Relaxed structures from a DFT study of Cl on O's site in amorphous In-Ga-Zn oxide (In:Ga:Zn = 2:3:1)

They can include metastable forms and reference structures, such as a clean host or a free molecule. Learned potentials proposed many of the starting structures, and made any amorphous part.

A periodic cell (ClGa36In24O101Zn12, charge -1), relaxed in HSE06:
174
Lattice="13.1329 0 0 0 13.1329 0 0 0 13.1329" pbc="T T T"
O 3.948 2.061 0.226
Ga 5.038 9.3 0.298
O 12.5 9.04 0.445
Ga 9.992 1.797 0.453
In 7.503 3.639 0.52
In 7.568 7.134 0.535
Ga 3.988 12.3 0.499
O 0.5 0.027 0.604
O 9.639 3.582 0.582
O 10.282 11.545 0.607
Ga 12.851 1.631 0.841
Ga 7.099 13.115 0.821
O 11.831 5.304 0.919
O 3.646 5.152 0.994
In 8.284 10.295 0.969
O 8.235 1.417 1.123
Zn 2.713 6.822 1.191
In 12.579 7.224 1.202
O 6.577 8.864 1.274
O 4.838 10.925 1.311
O 0.86 2.94 1.45
O 1.993 10.621 1.369
O 11.213 0.941 1.627
O 9.316 6.657 1.592
O 3.828 8.402 1.646
O 5.852 3.202 1.846
Ga 10.037 4.926 1.816
O 3.317 0.065 1.955
Ga 4.413 1.656 1.964
O 6.18 6.355 2.146
O 7.46 11.801 2.072
Ga 11.061 12.223 2.135
O 1.016 6.269 2.228
O 5.934 0.654 2.422
Zn 13.077 4.465 2.419
In 1.323 12.379 2.401
O 8.284 4.245 2.575
Ga 2.903 9.694 2.649
O 9.312 9.792 2.715
O 12.529 11.256 2.725
In 4.599 4.695 2.786
Zn 5.431 8.01 2.858
Zn 9.85 8.001 3.008
In 7.228 2.259 3.18
O 3.525 2.764 3.161
O 11.862 8.008 3.22
In 5.614 11.725 3.174
O 11.126 4.782 3.336
O 1.444 8.824 3.508
O 9.895 12.387 3.585
O 0.831 0.857 3.676
Ga 1.814 2.377 3.742
In 7.542 5.852 3.682
O 3.381 6.3 3.846
Ga 1.673 6.986 3.821
Ga 12.824 9.662 3.751
O 4.135 10.261 3.851
O 0.937 3.917 4.034
Ga 8.799 10.868 4.103
O 8.862 2.055 4.324
O 5.792 4.936 4.431
O 8.826 7.254 4.441
O 1.842 11.708 4.42
Zn 11.834 6.437 4.47
O 6.968 10.689 4.52
Ga 10.053 0.753 4.628
O 5.724 7.922 4.776
O 4.701 12.616 4.886
O 11.38 2.063 4.978
O 6.084 2.402 4.994
In 10.145 3.753 4.971
O 0.558 6.415 5.128
Ga 3.423 11.341 5.354
Ga 1.32 0.071 5.458
O 8.296 4.682 5.469
O 12.595 10.084 5.476
In 4.495 1.342 5.617
O 2.416 1.697 5.588
In 4.619 6.256 5.581
Ga 5.962 9.548 5.596
Ga 1.02 4.721 5.673
O 9.657 10.517 5.702
O 11.037 5.505 5.945
Ga 6.731 3.815 6.035
Zn 9.255 6.336 6.111
O 10.307 0.077 6.328
In 11.491 11.503 6.343
O 4.341 10.077 6.421
O 2.655 4.475 6.511
O 12.994 0.271 6.583
Zn 8.804 9.221 6.676
Ga 11.409 1.634 6.79
O 0.091 3.587 6.857
O 5.705 5.074 6.944
O 2.505 12.269 6.869
O 3.489 7.17 7.033
O 6.937 9.38 7.162
Zn 1.855 2.708 7.264
O 10.34 3.252 7.325
O 7.381 2.607 7.432
O 9.254 7.63 7.453
Ga 3.638 8.884 7.588
O 4.676 1.282 7.689
In 11.908 4.853 7.805
O 0.556 6.255 7.983
O 1.89 9.225 8.034
Zn 1.433 11.082 8.028
In 2.609 5.656 8.259
O 12.586 11.454 8.305
Ga 8.842 3.252 8.463
Ga 13.026 0.174 8.616
O 11.504 1.223 8.556
Ga 6.154 1.853 8.634
O 8.315 5.041 8.574
O 1.406 1.4 8.74
Ga 0.797 7.921 8.707
In 3.39 0.221 8.945
In 6.268 5.486 8.858
Ga 6.599 8.963 8.914
O 10.903 6.101 8.996
Ga 9.03 6.71 9.018
O 4.74 8.89 9.087
O 2.43 3.774 9.294
O 5.799 3.516 9.432
O 7.171 7.289 9.425
O 4.32 5.847 9.587
O 12.535 8.712 9.563
O 2.044 11.957 9.746
O 4.713 11.885 9.756
O 6.968 0.669 9.874
O 1.939 7.017 10.035
O 7.544 10.144 10.016
Ga 1.101 2.753 10.125
O 12.507 3.481 10.101
Ga 4.111 3.665 10.104
Zn 12.21 10.651 10.06
Ga 11.455 7.363 10.178
O 9.732 7.953 10.286
O 4.177 1.724 10.421
O 12.608 0.137 10.504
In 11.326 1.766 10.554
Ga 8.121 1.961 10.643
In 3.886 7.763 10.622
Ga 3.512 10.95 10.822
In 6.403 11.779 10.933
Ga 8.962 9.431 10.989
O 10.369 10.69 11.06
O 2.634 9.388 11.187
Cl 9.659 4.878 11.316
O 12.375 6.571 11.529
Ga 1.084 6.427 11.551
O 9.617 1.106 11.7
O 1.487 1.925 11.694
In 1.086 12.887 11.716
O 4.043 4.244 11.818
O 5.119 10.197 11.816
O 0.04 10.935 11.76
Ga 5.142 1.693 11.985
O 6.868 2.458 11.995
Zn 9.646 12.289 11.954
In 11.998 4.488 12.08
O 1.054 4.684 12.066
O 2.926 12.074 12.209
O 4.77 7.37 12.428
O 7.819 11.913 12.491
O 11.762 2.389 12.636
O 8.586 8.825 12.68
O 5.548 0.016 12.779
O 6.773 5.409 12.769
Ga 4.929 5.543 12.769
In 1.284 9.611 12.785
Zn 11.544 10.438 12.797
In 2.379 3.391 13.041
O 1.519 7.491 12.97
